Relaxed structures: P63/mmc Ti2AlN(0001) on P63/mmc MoS2(0001)

13 cells of Ti2AlN(0001) on 12 of MoS2(0001), with [2-750] along [1-100]; the film is strained by +2.5% and +2.5% in the plane and −1.2% along its normal. The learned potential PET-MAD placed the film on the substrate, for up to three pairs of terminations. DFT then relaxed up to 6 Å on each side of the interface, with the rest of the substrate held and the rest of the film rigid, and the same atoms of each slab alone.

The strained slab of P63/mmc Ti2AlN(0001) alone (26 Al, 26 N and 52 Ti atoms), relaxed in r2SCAN+rVV10:
104
Lattice="0 10.9977 0 -9.5243 -5.4989 0 0 0 25.6" pbc="T T F"
Ti -8.166 -3.611 7.223
Ti -5.969 -1.496 7.223
Ti -8.899 -0.65 7.223
Ti -0.84 -0.227 7.223
Ti -3.771 0.619 7.223
Ti -6.701 1.465 7.223
Ti -1.573 2.734 7.223
Ti -4.503 3.58 7.223
Ti -7.434 4.426 7.223
Ti -2.305 5.695 7.223
Ti -5.236 6.541 7.223
Ti -0.107 7.81 7.223
Ti -3.038 8.656 7.223
N -7.679 -1.92 8.318
N -2.551 -0.651 8.318
N -5.482 0.195 8.318
N -8.412 1.041 8.318
N -0.353 1.464 8.318
N -3.284 2.31 8.318
N -6.214 3.156 8.318
N -9.145 4.002 8.318
N -1.086 4.425 8.318
N -4.016 5.271 8.318
N -6.947 6.117 8.318
N -1.818 7.386 8.318
N -4.749 8.232 8.318
Ti -6.459 -3.189 9.459
Ti -9.39 -2.343 9.459
Ti -4.261 -1.074 9.459
Ti -7.192 -0.228 9.459
Ti -2.064 1.041 9.46
Ti -4.994 1.887 9.459
Ti -7.925 2.733 9.459
Ti -2.796 4.002 9.459
Ti -5.727 4.848 9.459
Ti -8.657 5.694 9.459
Ti -0.598 6.117 9.459
Ti -3.529 6.963 9.46
Ti -1.331 9.078 9.459
Al -8.171 -3.612 11.683
Al -5.973 -1.497 11.683
Al -8.903 -0.651 11.683
Al -0.844 -0.228 11.683
Al -3.775 0.618 11.683
Al -6.705 1.464 11.683
Al -1.577 2.733 11.683
Al -4.508 3.579 11.683
Al -7.438 4.425 11.683
Al -2.31 5.694 11.683
Al -5.24 6.54 11.683
Al -0.112 7.809 11.683
Al -3.042 8.655 11.683
Ti -6.463 -3.187 13.868
Ti -9.393 -2.341 13.868
Ti -4.265 -1.072 13.868
Ti -7.196 -0.226 13.868
Ti -2.067 1.043 13.868
Ti -4.998 1.888 13.868
Ti -7.928 2.735 13.868
Ti -2.8 4.003 13.868
Ti -5.73 4.849 13.868
Ti -8.661 5.696 13.868
Ti -0.602 6.118 13.868
Ti -3.532 6.964 13.868
Ti -1.334 9.079 13.868
N -7.683 -1.917 14.995
N -2.555 -0.648 14.995
N -5.486 0.198 14.995
N -8.416 1.044 14.995
N -0.357 1.467 14.995
N -3.288 2.313 14.995
N -6.218 3.159 14.995
N -9.149 4.005 14.995
N -1.09 4.428 14.995
N -4.02 5.274 14.995
N -6.951 6.12 14.995
N -1.822 7.389 14.995
N -4.753 8.235 14.995
Ti -8.171 -3.61 16.143
Ti -5.973 -1.496 16.143
Ti -8.903 -0.65 16.143
Ti -0.844 -0.227 16.143
Ti -3.775 0.619 16.143
Ti -6.706 1.465 16.143
Ti -1.577 2.734 16.143
Ti -4.508 3.58 16.143
Ti -7.438 4.426 16.143
Ti -2.31 5.695 16.143
Ti -5.24 6.541 16.143
Ti -0.112 7.81 16.143
Ti -3.042 8.656 16.143
Al -6.457 -3.186 18.35
Al -9.388 -2.34 18.35
Al -4.259 -1.071 18.35
Al -7.19 -0.225 18.35
Al -2.062 1.044 18.35
Al -4.992 1.89 18.35
Al -7.923 2.736 18.35
Al -2.794 4.005 18.35
Al -5.725 4.851 18.35
Al -8.655 5.697 18.35
Al -0.596 6.12 18.35
Al -3.527 6.966 18.35
Al -1.329 9.081 18.35
